Relaxed point defects in Nd2MgZrO6 (P21/c)

Each is one defect in a periodic cell, named by the atoms that it adds and removes. Nearby atoms may have rearranged, and its site needn't be the most stable one. Unless it was free, the lattice is the bulk crystal's, which may come from another functional.

Nd in place of one Mg atom (Mg7Nd17O48Zr8, charge +1), loosely relaxed in r2SCAN:
80
Lattice="-11.1418 0 -0.0514 -5.5366 5.787 7.9847 5.5366 5.787 -7.9847" pbc="T T T"
Nd -5.603 5.787 -8.034
Mg -0.033 5.786 -8.009
Nd -2.571 5.451 -5.971
O 0.484 5.996 -6.004
Nd 2.74 5.43 -5.864
O -4.789 6.157 -5.902
O -6.678 4.081 -4.491
O -7.234 6.938 -4.462
O -1.12 4.062 -4.434
O -1.679 6.969 -4.41
Mg -2.801 2.892 -4.017
Zr -5.554 5.8 -4.002
Zr -0.025 5.808 -3.985
Mg -8.374 8.679 -4.041
Mg -2.802 8.679 -4.017
O 1.676 4.653 -3.595
O 1.142 7.487 -3.588
O -3.891 4.615 -3.539
O -4.463 7.531 -3.494
O -7.725 2.703 -2.073
Nd 0.077 3.292 -2.07
Nd -8.401 6.091 -2.051
Nd 0.079 8.881 -2.101
O -2.167 2.617 -1.984
Nd -5.472 3.241 -2.029
O -6.134 5.578 -2.016
O -0.597 5.62 -2
Nd -2.892 6.129 -2.001
O -7.746 8.404 -2.045
O -2.199 8.451 -1.98
Nd -5.499 8.986 -1.98
O -9.969 1.844 -0.682
O -9.338 10.337 -0.711
O -4.47 1.756 -0.463
O -9.45 4.639 -0.523
O -3.885 4.638 -0.459
O -10.05 7.532 -0.489
O -4.485 7.52 -0.42
O -3.881 10.405 -0.447
Zr -8.325 2.92 -0.068
Zr -2.793 2.929 -0.004
Mg -5.57 5.786 -0.025
Mg 0.001 5.784 0
Zr -8.345 8.644 -0.044
Zr -2.815 8.65 0.015
O -7.257 1.168 0.399
O -1.088 4.038 0.443
O -6.656 4.051 0.368
O -7.255 6.932 0.408
O -6.667 9.815 0.415
O -1.691 6.929 0.47
O -1.162 9.719 0.616
O -1.801 1.234 0.663
Nd -5.64 2.587 1.931
O -8.942 3.12 1.927
O -8.973 8.954 1.936
O -3.393 3.166 1.997
Nd -8.247 5.443 1.953
Nd -2.74 5.479 1.999
O -10.544 5.949 1.951
O -5.006 5.992 1.965
Nd -11.216 8.277 2.016
Nd -5.667 8.328 1.982
O -3.41 8.869 2.02
Nd -11.219 2.691 2.055
O -6.68 4.042 3.443
O -12.283 4.084 3.544
O -12.816 6.919 3.543
O -7.249 6.955 3.49
Zr -11.115 5.765 3.937
Mg -13.907 8.68 3.94
Zr -5.586 5.77 3.951
O -9.463 4.602 4.36
O -3.907 4.634 4.414
O -10.019 7.509 4.385
O -4.46 7.492 4.434
Nd -13.881 6.142 5.815
O -6.348 5.416 5.853
Nd -8.566 6.12 5.921
O -11.622 5.577 5.955

Mg in place of one O atom (Mg9Nd16O47Zr8, charge +2), loosely relaxed in r2SCAN:
80
Lattice="-11.1418 0 -0.0514 -5.5366 5.787 7.9847 5.5366 5.787 -7.9847" pbc="T T T"
O 0.558 6.039 -5.988
Nd 2.877 5.501 -5.943
Nd -2.39 5.583 -5.914
O -6.565 4.094 -4.579
O -7.193 6.97 -4.465
O -1.099 4.115 -4.444
O -1.573 7.05 -4.378
Mg -8.359 2.918 -4.024
Mg -2.847 2.94 -4.041
Zr 0.088 5.857 -3.968
Mg -8.368 8.688 -4.019
Zr -5.556 5.848 -3.886
O 1.736 4.673 -3.556
O -3.896 4.66 -3.479
O -4.421 7.51 -3.517
O 1.185 7.519 -3.466
O -7.744 2.657 -2.068
Nd 0.064 3.279 -2.068
O -2.198 2.67 -2.033
Nd -5.478 3.219 -2.035
O -6.196 5.599 -1.969
O -0.541 5.604 -1.991
Nd -2.815 6.115 -1.954
Nd -8.462 6.159 -1.962
O -2.165 8.467 -1.966
O -7.817 8.555 -1.965
Nd -5.5 8.966 -1.953
Nd 0.099 9.005 -1.976
O -10.044 1.79 -0.599
O -4.455 1.741 -0.506
O -9.45 4.633 -0.49
O -9.604 10.498 -0.464
Mg -0.155 0.308 -0.426
O -3.893 4.63 -0.432
O -10.046 7.535 -0.409
O -4.45 7.566 -0.388
O -3.883 10.411 -0.45
Zr -8.355 2.902 -0.066
Mg -5.535 0.027 -0.021
Zr -2.779 2.903 -0.037
Mg -11.138 5.736 -0.048
Mg -5.57 5.805 -0.003
Zr -8.382 8.721 0.028
Zr -2.769 8.721 -0.003
O -7.188 1.219 0.41
O -1.673 1.176 0.446
O -1.107 4.034 0.41
O -6.701 4.081 0.389
O -7.281 7.023 0.445
O -1.702 6.915 0.469
O -1.005 9.831 0.516
O -6.71 9.876 0.5
Mg -10.542 10.522 1.395
Nd -11.22 2.598 1.943
Nd -5.641 2.641 1.94
O -8.937 3.053 1.94
Nd -8.256 5.431 1.95
O -9.206 9.142 1.95
O -3.358 3.08 1.985
Nd -2.75 5.406 1.999
O -10.571 5.853 1.975
O -4.994 6.008 1.961
Nd -11.399 8.023 2.023
Nd -5.579 8.382 1.996
O -3.281 8.919 2.016
O -6.715 4.114 3.433
O -7.26 7.009 3.448
O -12.274 4.023 3.511
O -12.839 6.866 3.548
Zr -5.604 5.814 3.94
Mg -8.317 2.908 3.987
Zr -11.144 5.662 3.994
O -9.474 4.569 4.429
O -3.929 4.648 4.429
O -10.057 7.47 4.365
O -4.473 7.538 4.401
O -6.305 5.521 5.866
Nd -13.963 6.108 5.898
Nd -8.54 6.147 5.91
O -11.691 5.524 5.988

Mg in place of one O atom (Mg9Nd16O47Zr8, charge +4), loosely relaxed in r2SCAN:
80
Lattice="-11.1418 0 -0.0514 -5.5366 5.787 7.9847 5.5366 5.787 -7.9847" pbc="T T T"
Mg -5.628 5.791 -7.96
Nd 2.773 5.452 -6.063
O -4.994 6.031 -6.05
Nd -2.726 5.502 -6.028
O 0.519 6.089 -6.016
O -7.282 6.98 -4.64
O -6.715 4.043 -4.498
O -1.73 7.003 -4.474
O -1.107 4.097 -4.385
Mg 2.52 8.363 -4.396
Zr -5.625 5.831 -4.065
Mg -2.792 2.92 -4.013
Zr -0.052 5.857 -4.012
Mg 2.651 3.157 -3.921
O -3.948 4.65 -3.666
O 1.631 4.766 -3.553
O -4.479 7.537 -3.565
O 1.064 7.548 -3.479
O -2.273 2.654 -2.066
O -7.838 2.786 -2.059
Nd -5.553 3.273 -2.081
O -6.166 5.623 -2.065
Nd -2.918 6.099 -2.106
O -7.586 8.461 -2.076
Nd -0.042 3.355 -1.984
O -0.635 5.678 -1.988
Nd -8.461 6.171 -2.036
O -2.255 8.495 -1.962
Nd 0.046 9.008 -1.959
Nd -5.217 8.917 -1.829
O -4.511 1.693 -0.62
O -9.504 4.729 -0.505
O -3.885 4.653 -0.475
O -9.96 7.608 -0.48
O -10.138 1.905 -0.386
O -4.326 7.437 -0.383
O -9.413 10.442 -0.416
O -3.868 10.397 -0.424
Mg -5.604 0.056 -0.057
Zr -2.874 2.848 -0.102
Mg -5.57 5.817 -0.061
Zr -8.25 8.735 -0.064
Zr -8.397 3.085 -0.013
Mg -11.124 5.869 -0.026
Zr -2.679 8.631 0.093
O -1.171 4.032 0.348
O -1.746 1.135 0.362
O -7.337 1.254 0.364
O -6.702 4.146 0.387
O -7.17 7.018 0.392
O -6.576 9.873 0.36
O -1.079 9.87 0.407
O -1.542 7.027 0.669
Nd -11.212 2.603 1.837
Nd -2.815 5.386 1.752
Nd -5.831 2.592 1.926
O -3.557 3.116 1.851
Nd -8.155 5.594 1.942
Nd -10.992 8.515 1.913
O -8.931 3.251 1.979
O -5.032 6.03 1.984
O -10.486 6.09 1.974
Nd -5.652 8.421 2.012
O -8.737 8.891 1.952
O -3.355 8.893 2.055
O -12.327 4.284 3.252
O -6.651 4.111 3.587
O -7.213 6.945 3.62
Zr -10.898 5.748 3.926
Mg -8.336 2.917 3.959
Zr -5.513 5.806 3.96
O -10.245 7.623 4.238
O -3.762 4.676 4.421
O -9.425 4.644 4.523
O -4.382 7.569 4.45
Mg -13.164 4.284 4.955
O -12.024 5.576 5.721
O -5.919 5.629 6.025
Nd -8.21 6.048 6.077
Nd -14.336 6.425 6.179

Mg in place of one O atom (Mg9Nd16O47Zr8, charge -2), loosely relaxed in r2SCAN:
80
Lattice="-11.1418 0 -0.0514 -5.5366 5.787 7.9847 5.5366 5.787 -7.9847" pbc="T T T"
Mg -0.002 5.776 -7.981
Nd 3.128 4.991 -6.385
O -5.144 6.017 -6.162
Nd -2.912 5.531 -5.912
O 0.886 6.127 -5.901
Mg 2.479 7.104 -4.979
O -6.665 3.934 -4.59
O -1.605 6.941 -4.5
O -1.103 4.065 -4.437
Zr -5.942 5.926 -4.123
Mg -8.388 2.895 -4.013
Mg -2.799 2.935 -4.018
Zr 0.021 5.722 -3.98
Mg -2.765 8.66 -4.019
O -3.939 4.67 -3.653
O -4.415 7.49 -3.632
O 1.203 7.528 -3.498
O 1.527 4.479 -3.35
Nd -5.435 3.349 -2.16
Nd -2.996 6.093 -2.112
O -2.2 8.404 -2.067
Nd -5.357 8.967 -2.057
O -7.692 2.689 -2.021
O -2.278 2.743 -2.041
O -6.191 5.594 -2
O -0.633 5.624 -2
Nd 0.034 3.219 -1.941
Nd -8.425 6.137 -1.948
O -7.649 8.578 -1.904
Nd 0.041 8.958 -1.94
O -9.985 1.716 -0.53
O -4.519 1.761 -0.509
O -9.525 4.552 -0.452
O -3.927 4.61 -0.48
O -4.502 7.465 -0.495
O -3.898 10.349 -0.546
O -9.379 10.465 -0.477
O -9.972 7.555 -0.434
Zr -8.35 2.918 -0.052
Zr -2.829 2.876 -0.023
Mg -11.141 5.766 -0.044
Mg -5.582 5.784 -0.019
Zr -2.756 8.544 -0.027
Zr -8.295 8.757 0.023
O -1.734 1.119 0.186
O -0.866 9.635 0.24
O -1.164 4.044 0.415
O -6.712 4.106 0.433
O -7.225 1.166 0.477
O -1.594 6.9 0.542
O -7.235 6.977 0.498
O -6.632 9.892 0.554
Nd -11.158 2.608 1.927
Nd -5.757 2.568 1.939
Nd -11.13 8.287 1.937
O -8.806 3.065 1.986
O -3.396 3.061 2.029
Nd -8.231 5.447 2.016
Nd -2.674 5.479 2.013
O -10.486 5.972 1.968
O -4.972 5.954 2.009
Nd -5.665 8.316 2.006
O -3.422 8.646 2.035
O -8.901 8.942 2.005
O -12.237 4.182 3.419
O -6.628 4.051 3.542
O -12.796 6.918 3.568
O -7.209 6.941 3.576
Zr -11.102 5.809 3.986
Zr -5.527 5.781 4.017
Mg -13.714 3.244 4.287
O -9.411 4.627 4.376
O -9.973 7.511 4.376
O -3.827 4.699 4.505
O -4.444 7.479 4.525
O -11.677 5.529 5.963
O -6.155 5.514 5.974
Nd -8.418 6.147 5.967
Nd -13.923 6.18 5.979
Mg -5.479 5.806 7.892

Mg in place of one O atom (Mg9Nd16O47Zr8, charge -4, atomic moments summing to 1.4 μB), loosely relaxed in r2SCAN:
80
Lattice="-11.1418 0 -0.0514 -5.5366 5.787 7.9847 5.5366 5.787 -7.9847" pbc="T T T"
Mg -3.933 6.037 -7.15
O 0.431 5.999 -5.955
Nd 2.951 5.437 -5.799
Nd -2.075 5.154 -5.579
O -6.624 3.978 -4.459
Zr -5.365 5.792 -4.353
O -7.267 6.99 -4.337
O -1.531 7.173 -4.294
O -0.778 3.754 -4.135
Mg -8.372 2.882 -4.029
Zr 0.078 5.804 -3.839
O -3.665 4.598 -3.614
O -4.466 7.613 -3.573
O 1.835 4.704 -3.503
O 1.181 7.531 -3.456
Nd -5.537 3.355 -2.124
O -6.023 5.62 -2.079
O -7.794 2.645 -2.024
Nd -2.991 6.199 -2.022
Nd -8.259 6.266 -2.033
O -2.287 8.517 -1.968
O -7.806 8.642 -2.021
Nd 0.011 8.941 -1.993
Nd -5.525 9.018 -2.008
O -2.224 2.593 -1.942
Nd 0.038 3.236 -1.948
O -0.689 5.572 -1.941
O -9.687 10.536 -0.739
O -9.5 4.632 -0.546
O -3.903 4.637 -0.455
O -10.087 7.57 -0.452
O -3.978 10.366 -0.502
O -4.673 1.831 -0.444
O -4.518 7.527 -0.437
O -10.176 1.719 -0.347
Mg -5.581 5.79 -0.064
Mg -5.614 0.013 -0.025
Zr -2.87 2.861 0.017
Zr -8.387 2.95 -0.049
Mg -0.044 5.827 0.002
Zr -8.453 8.903 0.042
Zr -2.839 8.681 0.066
O -2.096 0.982 0.276
O -6.691 4.038 0.338
O -7.273 6.92 0.282
O -7.512 1.041 0.432
O -1.814 6.878 0.398
O -1.14 9.741 0.398
O -6.569 9.798 0.361
O -1.156 3.972 0.459
O -8.896 3.278 1.935
Nd -8.282 5.593 1.93
O -10.576 6.07 1.915
Nd -5.735 8.281 1.94
Nd -10.868 8.554 1.887
Nd -5.734 2.54 1.997
O -3.452 3.095 2.014
Nd -2.736 5.427 1.977
O -5.024 6 1.979
O -3.46 8.898 2.049
Nd -11.151 2.563 2.098
O -8.464 8.545 2.108
O -6.705 4.108 3.441
O -12.318 4.131 3.491
O -12.984 6.834 3.609
O -7.272 6.843 3.639
Zr -11.176 5.859 3.88
Mg -13.92 2.917 3.961
Mg -8.35 2.952 3.953
Zr -5.597 5.759 4.017
Mg -8.237 8.573 4.101
O -9.528 4.653 4.347
O -3.938 4.596 4.39
O -10.022 7.541 4.408
O -4.442 7.43 4.582
Nd -13.939 6.084 5.805
O -6.369 5.466 5.919
O -11.656 5.619 5.934
Nd -8.602 6.101 5.962
Mg -6.021 5.748 7.811

Mg in place of one O atom (Mg9Nd16O47Zr8, charge +3, atomic moments summing to 0.4 μB), loosely relaxed in r2SCAN:
80
Lattice="-11.1418 0 -0.0514 -5.5366 5.787 7.9847 5.5366 5.787 -7.9847" pbc="T T T"
Mg -5.627 5.795 -7.995
Nd 2.788 5.453 -6.077
O -4.985 6.041 -6.072
Nd -2.716 5.495 -6.039
O 0.536 6.085 -6.036
O -7.277 6.945 -4.638
O -6.691 4.057 -4.497
O -1.706 7.011 -4.5
O -1.122 4.109 -4.419
Zr -5.605 5.823 -4.077
Mg -2.8 2.927 -4.018
Mg 2.7 3.095 -3.96
Zr -0.034 5.853 -4.036
O -3.936 4.651 -3.652
O 1.644 4.737 -3.593
O -4.454 7.523 -3.589
O 1.093 7.551 -3.511
O -2.256 2.692 -2.055
Nd -5.517 3.295 -2.068
O -6.164 5.641 -2.071
Nd -8.455 6.14 -2.06
Nd -2.899 6.1 -2.088
O -7.825 2.84 -2.045
Nd -0.026 3.348 -2.007
O -0.612 5.667 -2.016
O -7.59 8.406 -2.025
O -2.245 8.502 -2.001
Nd 0.066 9.016 -1.965
Nd -5.224 8.92 -1.905
O -4.511 1.724 -0.578
O -3.926 4.636 -0.54
O -9.507 4.729 -0.501
O -9.969 7.583 -0.482
O -9.386 10.44 -0.506
O -3.88 10.403 -0.459
O -10.126 1.907 -0.412
O -4.354 7.466 -0.412
Zr -2.865 2.9 -0.08
Mg -11.136 5.859 -0.055
Zr -8.386 3.092 -0.005
Mg -5.552 5.826 -0.031
Zr -2.698 8.65 0.04
Zr -8.278 8.708 -0.018
O -1.742 1.159 0.362
O -7.333 1.265 0.356
O -1.167 4.065 0.385
O -6.708 4.168 0.412
O -6.626 9.88 0.431
O -1.069 9.86 0.401
O -7.167 7.018 0.467
O -1.579 7.011 0.534
Nd -11.204 2.599 1.857
Nd -5.794 2.6 1.911
O -3.536 3.17 1.868
Nd -2.692 5.45 1.89
Nd -11.107 8.451 1.93
O -8.939 3.244 1.977
Nd -8.225 5.592 1.983
O -10.574 6.039 1.987
O -4.941 6.046 2.002
Nd -5.626 8.415 2.014
O -8.844 8.888 1.965
O -3.329 8.896 2.018
O -12.347 4.117 3.382
O -6.661 4.124 3.548
Mg -2.946 2.602 3.588
O -7.208 6.959 3.6
Mg -8.329 2.925 3.949
Zr -11.007 5.792 3.957
Zr -5.521 5.806 3.955
O -10.12 7.557 4.335
O -9.47 4.65 4.486
O -3.789 4.679 4.47
O -4.429 7.599 4.459
Mg -13.219 4.26 5.082
O -11.986 5.496 5.842
O -5.985 5.627 6.006
Nd -8.282 6.102 6.023
Nd -14.299 6.48 6.133
Mg -11.16 5.827 7.898

Mg in place of one O atom (Mg9Nd16O47Zr8, charge -1, atomic moments summing to 0.6 μB), loosely relaxed in r2SCAN:
80
Lattice="-11.1418 0 -0.0514 -5.5366 5.787 7.9847 5.5366 5.787 -7.9847" pbc="T T T"
Mg -0.001 5.779 -7.987
Nd 3.051 4.936 -6.37
O -5.115 6.034 -6.128
Nd -2.876 5.524 -5.939
O 0.885 6.148 -5.917
Mg 2.451 7.161 -5.059
O -6.707 3.972 -4.589
O -1.597 6.952 -4.516
O -1.099 4.078 -4.437
Zr -5.894 5.914 -4.114
Mg -2.798 2.933 -4.011
Zr 0.018 5.738 -3.993
Mg -2.765 8.664 -4.018
O -3.963 4.662 -3.662
O -4.41 7.479 -3.632
O 1.242 7.529 -3.503
O 1.6 4.537 -3.43
Nd -5.45 3.305 -2.126
Nd -2.978 6.077 -2.124
O -2.186 8.388 -2.072
Nd -5.361 8.966 -2.051
O -7.718 2.685 -2.022
O -2.247 2.73 -2.035
Nd 0.058 3.237 -1.967
O -6.204 5.561 -2.015
O -0.597 5.626 -2.015
Nd -8.432 6.14 -1.961
O -7.652 8.561 -1.903
Nd 0.047 8.966 -1.932
O -10.008 1.742 -0.503
O -4.504 1.753 -0.515
O -9.512 4.58 -0.466
O -3.929 4.6 -0.502
O -4.494 7.443 -0.515
O -3.894 10.333 -0.529
O -9.965 7.545 -0.441
O -9.386 10.469 -0.448
Zr -8.348 2.921 -0.053
Zr -2.819 2.886 -0.031
Mg -11.134 5.769 -0.044
Mg -5.581 5.778 -0.031
Zr -2.754 8.507 -0.047
Zr -8.296 8.753 0.024
O -1.759 1.113 0.286
O -0.892 9.64 0.267
O -1.139 4.031 0.415
O -6.714 4.107 0.424
O -7.223 1.178 0.466
O -1.58 6.89 0.531
O -7.228 6.976 0.493
O -6.634 9.89 0.55
Nd -11.154 2.615 1.928
Nd -5.765 2.601 1.933
Nd -11.127 8.285 1.95
O -8.833 3.083 1.981
O -3.406 3.103 2.017
Nd -8.228 5.461 2.022
Nd -2.683 5.502 2.015
O -4.985 5.945 2.013
O -10.489 5.966 1.972
Nd -5.671 8.306 2.004
O -3.404 8.588 2.017
O -8.899 8.93 2.009
O -12.238 4.162 3.426
O -6.639 4.059 3.545
O -12.791 6.922 3.57
O -7.212 6.95 3.58
Zr -11.104 5.804 3.99
Zr -5.537 5.785 4.028
Mg -13.918 8.658 3.97
Mg -13.731 3.25 4.3
O -9.417 4.622 4.39
O -9.979 7.514 4.38
O -3.846 4.697 4.533
O -4.443 7.489 4.52
O -11.685 5.529 5.967
O -6.161 5.521 5.996
Nd -8.422 6.134 5.976
Nd -13.935 6.171 5.997
Mg -5.498 5.81 7.928

Mg in place of one O atom (Mg9Nd16O47Zr8, charge -3, atomic moments summing to 0.7 μB), loosely relaxed in r2SCAN:
80
Lattice="-11.1418 0 -0.0514 -5.5366 5.787 7.9847 5.5366 5.787 -7.9847" pbc="T T T"
Mg -3.923 6.072 -7.148
O 0.436 6.001 -5.952
Nd 2.923 5.466 -5.812
Nd -2.056 5.174 -5.569
O -6.618 3.982 -4.45
Zr -5.373 5.798 -4.372
O -7.271 6.989 -4.331
O -1.522 7.184 -4.317
O -0.792 3.753 -4.146
Mg -8.369 2.9 -4.014
Zr 0.075 5.807 -3.824
O -3.685 4.607 -3.64
O -4.459 7.603 -3.585
O 1.839 4.703 -3.52
O 1.191 7.532 -3.43
Nd -5.526 3.345 -2.118
O -6.008 5.632 -2.074
O -7.785 2.648 -2.032
O -2.255 2.605 -1.969
Nd 0.006 3.219 -1.971
Nd -8.251 6.234 -2.049
Nd -2.988 6.181 -2.044
O -2.275 8.507 -1.972
O -7.788 8.615 -1.992
Nd 0.019 8.944 -1.975
Nd -5.508 8.977 -1.994
O -0.694 5.572 -1.933
O -9.657 10.479 -0.66
O -9.497 4.643 -0.549
O -3.891 4.647 -0.46
O -3.988 10.367 -0.499
O -10.157 1.706 -0.395
O -4.676 1.83 -0.443
O -4.477 7.508 -0.431
O -10.097 7.623 -0.387
Zr -8.382 2.961 -0.061
Mg -5.624 0.01 -0.02
Zr -2.877 2.869 0.012
Mg -5.565 5.792 -0.049
Mg -0.032 5.805 -0.002
Zr -2.83 8.7 0.035
Zr -8.401 8.865 0.03
O -2.1 0.987 0.257
O -6.696 4.056 0.326
O -7.25 6.959 0.31
O -7.509 1.046 0.427
O -1.155 3.973 0.449
O -6.56 9.757 0.413
O -1.126 9.755 0.389
O -1.722 6.949 0.484
O -8.903 3.278 1.925
Nd -8.293 5.602 1.908
O -10.603 6.009 1.945
Nd -11.139 8.399 1.927
Nd -5.735 2.546 1.976
O -3.446 3.092 2.013
Nd -2.708 5.436 1.976
O -4.982 5.997 1.978
Nd -5.636 8.285 1.983
O -8.76 8.596 2.048
O -3.399 8.913 2.045
Nd -11.161 2.566 2.088
O -6.718 4.13 3.424
O -12.337 4.124 3.503
O -12.868 6.915 3.535
O -7.241 6.907 3.547
Mg -8.342 2.946 3.94
Zr -11.162 5.787 3.939
Mg -2.788 2.916 4.019
Zr -5.601 5.754 3.994
Mg -8.294 8.572 4.047
O -9.516 4.621 4.381
O -3.934 4.609 4.415
O -10.038 7.501 4.416
O -4.419 7.44 4.538
Nd -13.964 6.107 5.828
O -6.34 5.497 5.913
O -11.701 5.568 5.957
Nd -8.588 6.11 5.983
Mg -6.012 5.765 7.823

Mg in place of one O atom (Mg9Nd16O47Zr8, charge -5, atomic moments summing to 2.2 μB), loosely relaxed in r2SCAN:
80
Lattice="-11.1418 0 -0.0514 -5.5366 5.787 7.9847 5.5366 5.787 -7.9847" pbc="T T T"
Mg -3.93 6.015 -7.154
O 0.437 5.993 -5.949
Nd 2.969 5.431 -5.781
Nd -2.078 5.139 -5.579
O -6.627 3.983 -4.44
O -7.256 7.008 -4.351
Zr -5.354 5.792 -4.346
O -1.518 7.178 -4.3
O -0.764 3.762 -4.107
Mg -2.678 2.784 -3.86
Zr 0.09 5.809 -3.843
O -3.653 4.596 -3.601
O -4.45 7.614 -3.581
O 1.842 4.692 -3.47
O 1.221 7.489 -3.385
Nd -5.536 3.383 -2.11
O -6.004 5.666 -2.098
O -7.733 2.586 -2.05
Nd -2.974 6.204 -2.018
Nd -8.258 6.268 -1.993
O -2.283 8.521 -1.967
O -7.806 8.667 -2.02
Nd 0.019 8.934 -1.995
Nd -5.523 9.001 -2.016
O -2.215 2.575 -1.923
Nd 0.101 3.27 -1.884
O -0.684 5.606 -1.934
O -9.701 10.527 -0.749
O -3.893 4.643 -0.46
O -9.481 4.762 -0.479
O -3.977 10.362 -0.508
O -4.694 1.826 -0.448
O -4.504 7.53 -0.442
O -10.099 7.616 -0.417
O -10.273 1.665 -0.287
Zr -8.425 2.919 -0.105
Mg -5.573 5.811 -0.071
Zr -2.881 2.851 0.027
Mg -0.038 5.867 0.014
Mg -5.619 11.562 -0.032
Zr -2.834 8.687 0.073
Zr -8.442 8.917 0.052
O -2.11 0.972 0.298
O -6.694 4.131 0.264
O -7.257 6.966 0.279
O -7.53 0.943 0.384
O -1.823 6.878 0.395
O -6.547 9.784 0.368
O -1.139 9.752 0.404
O -1.168 3.975 0.469
Nd -5.868 2.53 1.867
O -8.912 3.257 1.928
Nd -8.282 5.555 1.862
O -10.574 6.096 1.921
Nd -10.843 8.588 1.9
O -3.518 3.096 2.002
Nd -2.744 5.412 1.971
O -5.016 6.023 1.98
Nd -5.739 8.286 1.964
Nd -11.156 2.54 2.086
O -8.442 8.561 2.127
O -3.456 8.898 2.059
O -6.708 4.109 3.392
O -12.327 4.131 3.474
O -12.989 6.815 3.597
O -7.281 6.831 3.627
Mg -8.348 2.958 3.941
Zr -11.17 5.861 3.87
Mg -2.797 2.906 3.998
Zr -5.608 5.754 4.011
Mg -13.903 8.649 3.968
O -9.528 4.648 4.339
O -3.953 4.579 4.392
O -10.026 7.545 4.421
O -4.442 7.413 4.604
Nd -13.919 6.047 5.801
O -6.392 5.437 5.907
O -11.639 5.587 5.923
Nd -8.612 6.102 5.955
Mg -6.023 5.767 7.794

Mg in place of one Nd atom (Mg9Nd15O48Zr8, charge -1), loosely relaxed in r2SCAN:
80
Lattice="-11.1418 0 -0.0514 -5.5366 5.787 7.9847 5.5366 5.787 -7.9847" pbc="T T T"
Mg -5.604 5.785 -8.027
Nd -2.718 5.432 -6.035
Nd 2.833 5.466 -6.002
O -4.981 6.008 -6.031
O 0.535 5.979 -6.009
O -7.228 6.99 -4.621
O -6.729 4.084 -4.548
O -1.098 4.072 -4.426
O -1.745 6.906 -4.439
Mg -2.808 2.9 -4.007
Mg 2.763 2.93 -3.99
Zr -5.652 5.793 -4.018
Zr 0.032 5.83 -3.961
Mg 2.739 8.602 -3.983
Mg -2.826 8.675 -4.01
O 0.91 7.68 -3.734
O -3.963 4.62 -3.566
O 1.761 4.778 -3.474
O -4.502 7.501 -3.534
Nd -2.898 6.12 -2.051
O -7.765 2.682 -2.034
O -2.196 2.678 -2.017
Nd -5.489 3.221 -2.023
Nd 0.072 3.268 -1.994
O -6.313 5.525 -2.046
O -0.621 5.607 -1.994
Mg -8.308 5.728 -2.037
O -7.873 8.205 -2.046
O -2.2 8.462 -2.004
Nd -5.592 8.967 -2.031
Nd 0.077 9.014 -1.994
O -9.37 4.724 -0.574
O -4.462 1.723 -0.475
O -10.052 1.794 -0.476
O -3.931 4.609 -0.522
O -4.5 7.518 -0.501
O -9.445 10.404 -0.508
O -3.936 10.392 -0.499
O -10.23 7.668 -0.309
Mg -11.117 5.819 -0.073
Zr -8.396 8.561 -0.086
Zr -8.351 2.948 -0.037
Zr -2.799 2.902 -0.026
Mg -5.61 5.791 -0.037
Zr -2.825 8.673 -0.008
Mg -5.595 11.561 -0.036
O -7.266 1.18 0.412
O -1.689 1.168 0.419
O -1.089 4.04 0.398
O -6.671 4.059 0.444
O -6.716 9.793 0.353
O -1.163 9.856 0.449
O -1.741 6.942 0.463
O -7.217 6.976 0.548
Nd -11.238 2.558 1.936
Nd -11.211 8.355 1.915
Nd -5.657 2.557 2.005
O -8.96 3.136 1.956
O -3.373 3.132 1.96
Nd -8.267 5.465 2.01
Nd -2.686 5.46 2.025
O -10.562 5.981 1.961
O -4.944 6.03 1.993
Nd -5.705 8.373 1.977
O -8.924 8.886 1.974
O -3.425 8.925 1.992
O -12.25 4.046 3.517
O -6.695 4.102 3.511
O -12.805 6.956 3.512
O -7.232 6.947 3.565
Zr -11.138 5.78 3.964
Zr -5.541 5.802 3.981
O -9.457 4.633 4.406
O -3.854 4.663 4.429
O -10.008 7.489 4.443
O -4.45 7.55 4.471
O -11.758 5.537 5.953
O -6.125 5.558 5.988
Nd -14.015 6.145 5.958
Nd -8.413 6.097 5.966

Mg in place of one Zr atom (Mg9Nd16O48Zr7, charge -2), loosely relaxed in r2SCAN:
80
Lattice="-11.1418 0 -0.0514 -5.5366 5.787 7.9847 5.5366 5.787 -7.9847" pbc="T T T"
O -5.076 5.968 -6.053
O 0.634 6.006 -5.995
Nd -2.864 5.473 -5.94
Nd 2.975 5.452 -5.883
O -1.108 4.048 -4.46
O -1.683 6.95 -4.481
O -6.716 4.026 -4.44
O -7.285 6.943 -4.426
Mg -8.37 2.887 -4.028
Mg -2.797 2.908 -4.013
Mg -5.588 5.787 -4.031
Zr -0.016 5.785 -4.007
Mg 2.763 8.664 -4
O -3.89 4.629 -3.638
O -4.461 7.546 -3.623
O 1.074 7.524 -3.551
O 1.651 4.622 -3.531
Nd -5.486 3.342 -2.13
Nd -8.315 6.099 -2.123
Nd -3.009 6.119 -2.129
Nd -5.486 8.938 -2.084
O -7.752 2.655 -2.027
O -2.183 2.652 -2.009
Nd 0.084 3.244 -1.982
O -6.104 5.606 -2.012
O -0.666 5.566 -2.018
O -7.775 8.469 -2.036
O -2.192 8.461 -2.017
Nd 0.079 8.988 -1.997
O -10.026 1.725 -0.508
O -4.484 1.764 -0.489
O -9.451 4.626 -0.538
O -3.865 4.633 -0.477
O -10.022 7.525 -0.509
O -4.463 7.529 -0.463
O -9.483 10.391 -0.522
O -3.92 10.373 -0.529
Zr -8.357 2.891 -0.041
Zr -2.786 2.893 -0.014
Mg -5.56 5.786 -0.031
Mg 0.003 5.805 -0.015
Zr -8.355 8.68 -0.039
Zr -2.786 8.679 -0.014
Mg -5.574 11.554 -0.013
Mg -0.011 11.57 0
O -1.705 1.152 0.447
O -6.691 4.06 0.43
O -7.23 6.965 0.441
O -6.688 9.833 0.428
O -1.109 9.829 0.434
O -7.261 1.16 0.461
O -1.085 4.019 0.459
O -1.651 6.987 0.499
O -8.96 3.13 1.945
Nd -5.654 2.541 1.951
O -3.388 3.134 1.98
Nd -8.273 5.47 1.97
Nd -2.661 5.457 1.981
O -10.54 6.038 1.957
O -4.94 6.023 1.984
Nd -11.225 8.422 2.007
Nd -5.654 8.371 1.969
O -8.938 8.892 1.956
O -3.38 8.898 1.987
Nd -11.228 2.445 2.052
O -12.245 4.069 3.493
O -6.667 4.068 3.483
O -12.822 6.916 3.533
O -7.225 6.945 3.517
Mg -8.344 2.896 3.947
Zr -11.122 5.787 3.952
Zr -5.556 5.786 3.977
O -3.882 4.628 4.439
O -9.428 4.653 4.373
O -10.005 7.506 4.412
O -4.44 7.5 4.473
O -11.709 5.535 5.947
Nd -13.977 6.105 5.941
O -6.168 5.549 5.972
Nd -8.446 6.113 5.969
